Relaxed structures from a DFT study of Al on Si's site next to C on Si's site in SiC (P63mc); 4H polytype

They can include metastable forms, forms that only their symmetry keeps from distorting, and reference structures, such as a clean host or a free molecule. Many lattices were held, and may come from another functional. Learned potentials proposed many of the starting structures, and made any amorphous part.

A supercell with the defect (1 Al, 49 C and 46 Si atoms, charge -1), relaxed in r2SCAN:
96
Lattice="9.2337 5.3311 0 -9.2337 5.3311 0 0 5.3311 10.0772" pbc="T T T"
Si -4.574 2.652 0.005
Si -3.049 5.3 0.002
Si 6.171 5.383 0
C -1.543 2.668 1.693
C -6.155 5.33 1.892
C -3.08 5.331 1.888
C -0.003 5.33 1.89
C 3.075 5.33 1.892
C 6.154 5.33 1.887
C -4.617 7.996 1.886
C -1.539 7.998 1.891
C 1.537 7.995 1.888
C 4.614 7.995 1.894
C 0.001 10.663 1.887
C 1.542 2.667 1.971
Si -0.003 1.792 2.476
Si -4.618 4.443 2.518
Si -1.539 4.423 2.471
Si 1.536 4.429 2.527
Si 4.615 4.441 2.516
Si -6.166 7.115 2.526
Si -3.081 7.108 2.514
Si 0 7.103 2.516
Si 3.076 7.104 2.521
Si 6.174 7.116 2.471
Si -1.536 9.778 2.513
Si 1.539 9.776 2.518
C -1.54 4.424 4.387
C 1.537 4.453 4.428
C -6.146 7.106 4.428
C -3.078 7.103 4.408
C 0 7.107 4.412
C 3.076 7.111 4.42
C 6.168 7.109 4.387
C -4.615 9.772 4.414
C -1.54 9.77 4.407
C 1.537 9.773 4.418
C 4.619 9.773 4.416
C -0.021 12.438 4.399
Si -3.072 5.328 5.035
Si -0.008 5.33 5.038
Si 3.078 5.332 5.043
Si -7.701 7.997 5.028
Si -4.611 7.996 5.048
Si -1.541 7.995 5.026
Si 4.623 7.995 5.031
Si 7.693 7.993 5.036
Si -3.075 10.66 5.034
Si -0.007 10.662 5.039
Si 3.079 10.664 5.043
Si 1.532 7.999 5.059
C -0.019 5.337 6.931
C -4.606 7.999 6.941
C -1.547 7.995 6.896
C 4.623 7.992 6.919
C -6.152 10.658 6.923
C -3.074 10.653 6.934
C -0.008 10.652 6.934
C 3.076 10.663 6.923
C 6.163 10.669 6.934
C -1.542 13.329 6.924
C 1.533 13.325 6.928
C 1.524 7.998 6.954
Si 1.537 6.206 7.572
Si -1.542 6.261 7.585
Si -6.152 8.882 7.56
Si -3.049 8.868 7.587
Si -0.053 8.868 7.604
Si 3.081 8.888 7.57
Si 6.158 8.893 7.56
Si -4.615 11.546 7.558
Si 1.53 11.541 7.558
Si -1.541 11.555 7.564
Si 4.614 11.551 7.564
Si -0.007 14.224 7.56
C 1.549 6.132 9.424
C 3.131 8.917 9.425
C -1.542 6.419 9.513
C -2.934 8.793 9.518
C -0.254 8.82 9.497
C -6.123 8.863 9.455
C 6.18 8.921 9.454
C -4.6 11.529 9.452
C 1.511 11.516 9.453
C -1.551 11.573 9.457
C 4.615 11.558 9.457
C -0.015 14.234 9.454
Si 0.001 5.378 10.071
C -1.554 8.016 10.062
Al 1.492 7.99 10.068
Si 4.619 8.01 10.065
Si -0.055 10.61 10.076
Si 3.081 10.647 10.069
Si -6.161 10.651 10.068
Si -1.538 13.339 10.076
Si 1.537 13.319 10.071

A supercell with the defect (1 Al, 49 C and 46 Si atoms, charge -1), relaxed in HSE06:
96
Lattice="9.2337 5.3311 0 -9.2337 5.3311 0 0 5.3311 10.0772" pbc="T T T"
Si -4.572 2.652 0.005
Si -3.048 5.298 0.001
Si 6.172 5.385 0
C -1.544 2.667 1.68
C -6.155 5.33 1.892
C -3.08 5.331 1.888
C -0.003 5.33 1.89
C 3.074 5.33 1.893
C 6.154 5.33 1.888
C -4.617 7.996 1.887
C -1.539 7.998 1.891
C 1.537 7.995 1.888
C 4.614 7.995 1.894
C 0 10.663 1.887
C 1.541 2.667 1.975
Si -0.005 1.793 2.474
Si -4.618 4.443 2.519
Si -1.539 4.421 2.469
Si 1.536 4.429 2.528
Si 4.615 4.441 2.516
Si -6.165 7.114 2.527
Si -3.081 7.107 2.514
Si 0 7.103 2.516
Si 3.076 7.104 2.521
Si 6.175 7.116 2.469
Si -1.536 9.778 2.513
Si 1.538 9.776 2.518
C -1.54 4.423 4.386
C 1.536 4.454 4.429
C -6.146 7.106 4.429
C -3.078 7.103 4.408
C 0 7.106 4.412
C 3.075 7.111 4.421
C 6.169 7.109 4.387
C -4.615 9.772 4.414
C -1.54 9.769 4.407
C 1.537 9.773 4.418
C 4.619 9.773 4.416
C -0.022 12.438 4.398
Si -3.072 5.328 5.035
Si -0.009 5.33 5.038
Si 3.078 5.332 5.043
Si -7.702 7.997 5.027
Si -4.611 7.996 5.048
Si -1.541 7.994 5.025
Si 4.624 7.995 5.03
Si 7.693 7.993 5.037
Si -3.074 10.66 5.034
Si -0.007 10.661 5.039
Si 3.079 10.664 5.043
Si 1.531 7.999 5.059
C -0.02 5.337 6.931
C -4.605 8 6.942
C -1.547 7.995 6.894
C 4.624 7.992 6.919
C -6.151 10.659 6.923
C -3.074 10.652 6.935
C -0.008 10.652 6.935
C 3.076 10.663 6.923
C 6.164 10.67 6.935
C -1.542 13.329 6.924
C 1.533 13.325 6.928
C 1.523 7.999 6.955
Si 1.537 6.207 7.571
Si -1.542 6.263 7.587
Si -6.152 8.882 7.56
Si -3.047 8.867 7.589
Si -0.054 8.868 7.606
Si 3.081 8.888 7.569
Si 6.158 8.893 7.561
Si -4.615 11.546 7.558
Si 1.53 11.541 7.558
Si -1.541 11.554 7.565
Si 4.614 11.551 7.564
Si -0.007 14.224 7.56
C 1.549 6.13 9.423
C 3.133 8.918 9.424
C -1.543 6.431 9.518
C -2.924 8.787 9.522
C -0.264 8.816 9.5
C -6.122 8.862 9.455
C 6.181 8.923 9.454
C -4.598 11.528 9.453
C 1.51 11.515 9.453
C -1.551 11.574 9.458
C 4.615 11.558 9.458
C -0.016 14.236 9.454
Si -0.001 5.38 10.071
C -1.557 8.014 10.064
Al 1.49 7.991 10.068
Si 4.621 8.01 10.064
Si -0.057 10.608 10.075
Si 3.081 10.648 10.069
Si -6.16 10.65 10.068
Si -1.538 13.339 10.076
Si 1.536 13.319 10.07

A supercell with the defect (1 Al, 49 C and 46 Si atoms, charge -1), relaxed in PBEsol:
96
Lattice="9.2337 5.3311 0 -9.2337 5.3311 0 0 5.3311 10.0772" pbc="T T T"
Si -4.57 2.653 0.005
Si -3.047 5.295 0.001
Si 6.174 5.386 0
C -1.544 2.667 1.671
C -6.155 5.33 1.892
C -3.08 5.331 1.888
C -0.002 5.33 1.89
C 3.074 5.33 1.893
C 6.154 5.33 1.888
C -4.617 7.995 1.886
C -1.539 7.998 1.891
C 1.537 7.995 1.887
C 4.614 7.995 1.895
C 0 10.663 1.887
C 1.541 2.667 1.973
Si -0.009 1.794 2.472
Si -4.617 4.443 2.519
Si -1.539 4.418 2.468
Si 1.536 4.431 2.528
Si 4.615 4.44 2.516
Si -6.164 7.114 2.527
Si -3.08 7.107 2.514
Si 0 7.103 2.516
Si 3.076 7.105 2.521
Si 6.177 7.117 2.469
Si -1.536 9.777 2.513
Si 1.538 9.776 2.518
C -1.54 4.422 4.384
C 1.536 4.454 4.429
C -6.145 7.106 4.429
C -3.078 7.103 4.408
C 0 7.106 4.411
C 3.075 7.111 4.421
C 6.17 7.109 4.385
C -4.615 9.772 4.414
C -1.54 9.769 4.407
C 1.537 9.774 4.417
C 4.619 9.773 4.416
C -0.022 12.438 4.396
Si -3.071 5.328 5.035
Si -0.01 5.33 5.038
Si 3.078 5.333 5.043
Si -7.702 7.997 5.025
Si -4.61 7.996 5.049
Si -1.541 7.995 5.025
Si 4.624 7.995 5.03
Si 7.693 7.993 5.038
Si -3.074 10.66 5.035
Si -0.007 10.662 5.039
Si 3.079 10.664 5.043
Si 1.531 8 5.06
C -0.021 5.338 6.931
C -4.604 8 6.943
C -1.547 7.995 6.894
C 4.623 7.992 6.919
C -6.152 10.659 6.923
C -3.074 10.652 6.936
C -0.008 10.651 6.935
C 3.076 10.663 6.923
C 6.164 10.67 6.936
C -1.543 13.329 6.925
C 1.533 13.325 6.926
C 1.522 8 6.955
Si 1.536 6.207 7.57
Si -1.542 6.262 7.59
Si -6.153 8.883 7.56
Si -3.047 8.867 7.592
Si -0.053 8.868 7.608
Si 3.081 8.888 7.568
Si 6.157 8.893 7.561
Si -4.615 11.546 7.559
Si 1.53 11.541 7.558
Si -1.541 11.554 7.565
Si 4.613 11.551 7.564
Si -0.007 14.224 7.56
C 1.549 6.131 9.423
C 3.131 8.917 9.425
C -1.544 6.438 9.521
C -2.918 8.783 9.525
C -0.27 8.811 9.503
C -6.121 8.862 9.455
C 6.18 8.924 9.455
C -4.597 11.527 9.453
C 1.509 11.515 9.454
C -1.55 11.573 9.458
C 4.615 11.558 9.457
C -0.015 14.238 9.455
Si -0.004 5.382 10.07
C -1.556 8.013 10.063
Al 1.488 7.993 10.067
Si 4.622 8.009 10.065
Si -0.056 10.606 10.075
Si 3.081 10.649 10.07
Si -6.16 10.65 10.069
Si -1.538 13.339 10.076
Si 1.536 13.32 10.07

A supercell with the defect (1 Al, 49 C and 46 Si atoms, charge -1), relaxed in RPBE:
96
Lattice="9.2337 5.3311 0 -9.2337 5.3311 0 0 5.3311 10.0772" pbc="T T T"
Si -4.572 2.654 0.004
Si -3.049 5.296 0
Si 6.173 5.384 -0.001
C -1.543 2.667 1.68
C -6.155 5.33 1.892
C -3.08 5.331 1.888
C -0.002 5.33 1.89
C 3.074 5.33 1.893
C 6.154 5.33 1.888
C -4.617 7.995 1.886
C -1.539 7.998 1.891
C 1.537 7.995 1.887
C 4.614 7.995 1.895
C 0 10.663 1.887
C 1.541 2.667 1.972
Si -0.008 1.793 2.475
Si -4.618 4.443 2.519
Si -1.539 4.419 2.47
Si 1.536 4.43 2.528
Si 4.615 4.441 2.516
Si -6.165 7.114 2.526
Si -3.08 7.107 2.514
Si 0 7.103 2.516
Si 3.076 7.105 2.521
Si 6.176 7.117 2.471
Si -1.536 9.777 2.513
Si 1.538 9.776 2.518
C -1.54 4.423 4.385
C 1.536 4.454 4.429
C -6.146 7.106 4.428
C -3.078 7.103 4.408
C 0 7.106 4.411
C 3.075 7.111 4.421
C 6.169 7.109 4.386
C -4.615 9.772 4.413
C -1.54 9.77 4.407
C 1.537 9.774 4.417
C 4.619 9.773 4.416
C -0.022 12.438 4.397
Si -3.071 5.328 5.035
Si -0.01 5.33 5.038
Si 3.078 5.333 5.042
Si -7.702 7.997 5.026
Si -4.611 7.996 5.049
Si -1.541 7.994 5.025
Si 4.624 7.995 5.03
Si 7.693 7.993 5.038
Si -3.074 10.66 5.035
Si -0.007 10.662 5.039
Si 3.079 10.664 5.042
Si 1.531 8 5.059
C -0.021 5.337 6.931
C -4.605 8 6.942
C -1.547 7.995 6.895
C 4.623 7.992 6.919
C -6.152 10.659 6.923
C -3.074 10.652 6.935
C -0.007 10.651 6.935
C 3.076 10.663 6.923
C 6.164 10.67 6.936
C -1.543 13.328 6.925
C 1.533 13.325 6.927
C 1.523 8 6.955
Si 1.536 6.207 7.571
Si -1.542 6.261 7.589
Si -6.153 8.883 7.56
Si -3.048 8.868 7.591
Si -0.052 8.868 7.607
Si 3.081 8.888 7.568
Si 6.157 8.892 7.561
Si -4.615 11.546 7.559
Si 1.53 11.541 7.558
Si -1.541 11.554 7.565
Si 4.614 11.551 7.564
Si -0.007 14.224 7.56
C 1.549 6.132 9.424
C 3.131 8.917 9.425
C -1.543 6.43 9.518
C -2.924 8.787 9.522
C -0.263 8.815 9.501
C -6.122 8.862 9.455
C 6.18 8.922 9.454
C -4.598 11.528 9.453
C 1.51 11.515 9.454
C -1.55 11.573 9.457
C 4.615 11.558 9.457
C -0.015 14.237 9.454
Si -0.003 5.38 10.07
C -1.555 8.013 10.064
Al 1.49 7.993 10.067
Si 4.621 8.009 10.064
Si -0.055 10.607 10.074
Si 3.081 10.649 10.069
Si -6.16 10.651 10.068
Si -1.538 13.339 10.076
Si 1.536 13.319 10.07
